Relaxed structures: Ni3Ag2In

Hydrostatic pressure was applied to Ni3Ag2In. The atoms and the lattice relaxed at each pressure.

Ni3Ag2In (C2), relaxed in r2SCAN (VASP):
{"group": "C2", "cell": {"a": 8.458, "b": 4.542, "c": 5.248, "beta": 121.94}, "sites": [["Ag", "4c", 0.1539, 0.1386, 0.98], ["In", "2b", 0, 0.5401, 0.5], ["Ni", "2a", 0, 0.6488, 0], ["Ni", "4c", 0.1861, 0.017, 0.5079]]}

Ni3Ag2In (C2), relaxed in LDA (SIESTA):
{"group": "C2", "cell": {"a": 8.4, "b": 4.451, "c": 5.178, "beta": 122.27}, "sites": [["Ag", "4c", 0.153, 0.1351, 0.9803], ["In", "2b", 0, 0.5423, 0.5], ["Ni", "2a", 0, 0.6457, 0], ["Ni", "4c", 0.1863, 0.021, 0.5096]]}

Ni3Ag2In (C2), at 5 GPa, relaxed in r2SCAN (VASP):
{"group": "C2", "cell": {"a": 8.317, "b": 4.51, "c": 5.187, "beta": 121.67}, "sites": [["Ag", "4c", 0.1554, 0.1412, 0.9829], ["In", "2b", 0, 0.5354, 0.5], ["Ni", "2a", 0, 0.6512, 0], ["Ni", "4c", 0.1829, 0.0155, 0.5071]]}

Ni3Ag2In (C2), at 5 GPa, relaxed in PBEsol (VASP):
{"group": "C2", "cell": {"a": 8.177, "b": 4.515, "c": 5.139, "beta": 121.22}, "sites": [["Ag", "4c", 0.1578, 0.1477, 0.9874], ["In", "2b", 0, 0.5269, 0.5], ["Ni", "2a", 0, 0.6576, 0], ["Ni", "4c", 0.1787, 0.0101, 0.5047]]}

Ni3Ag2In (C2), at 5 GPa, relaxed in LDA (SIESTA):
{"group": "C2", "cell": {"a": 8.243, "b": 4.436, "c": 5.121, "beta": 121.86}, "sites": [["Ag", "4c", 0.1547, 0.1393, 0.9829], ["In", "2b", 0, 0.5366, 0.5], ["Ni", "2a", 0, 0.6498, 0], ["Ni", "4c", 0.1831, 0.0175, 0.5081]]}

Ni3Ag2In (C2), at 10 GPa, relaxed in r2SCAN (VASP):
{"group": "C2", "cell": {"a": 8.221, "b": 4.477, "c": 5.137, "beta": 121.56}, "sites": [["Ag", "4c", 0.1561, 0.1426, 0.9844], ["In", "2b", 0, 0.5331, 0.5], ["Ni", "2a", 0, 0.6524, 0], ["Ni", "4c", 0.1813, 0.0147, 0.5067]]}

Ni3Ag2In (C2), at 10 GPa, relaxed in PBEsol (VASP):
{"group": "C2", "cell": {"a": 8.092, "b": 4.481, "c": 5.092, "beta": 121.16}, "sites": [["Ag", "4c", 0.1583, 0.1485, 0.9883], ["In", "2b", 0, 0.5254, 0.5], ["Ni", "2a", 0, 0.6582, 0], ["Ni", "4c", 0.1777, 0.0097, 0.5047]]}

Ni3Ag2In (C2), at 10 GPa, relaxed in LDA (SIESTA):
{"group": "C2", "cell": {"a": 8.133, "b": 4.417, "c": 5.073, "beta": 121.62}, "sites": [["Ag", "4c", 0.1557, 0.142, 0.9846], ["In", "2b", 0, 0.5331, 0.5], ["Ni", "2a", 0, 0.6523, 0], ["Ni", "4c", 0.1812, 0.0153, 0.5072]]}

Ni3Ag2In (C2), at 20 GPa, relaxed in r2SCAN (VASP):
{"group": "C2", "cell": {"a": 8.082, "b": 4.416, "c": 5.056, "beta": 121.51}, "sites": [["Ag", "4c", 0.1568, 0.1436, 0.9857], ["In", "2b", 0, 0.5311, 0.5], ["Ni", "2a", 0, 0.6531, 0], ["Ni", "4c", 0.1798, 0.0143, 0.5064]]}

Ni3Ag2In (C2), at 20 GPa, relaxed in PBEsol (VASP):
{"group": "C2", "cell": {"a": 7.959, "b": 4.423, "c": 5.013, "beta": 121.1}, "sites": [["Ag", "4c", 0.1588, 0.1495, 0.9893], ["In", "2b", 0, 0.5238, 0.5], ["Ni", "2a", 0, 0.659, 0], ["Ni", "4c", 0.1766, 0.0091, 0.5045]]}

Ni3Ag2In (C2), at 20 GPa, relaxed in LDA (SIESTA):
{"group": "C2", "cell": {"a": 7.975, "b": 4.375, "c": 4.994, "beta": 121.37}, "sites": [["Ag", "4c", 0.157, 0.1454, 0.9867], ["In", "2b", 0, 0.5288, 0.5], ["Ni", "2a", 0, 0.6555, 0], ["Ni", "4c", 0.1791, 0.0125, 0.5062]]}
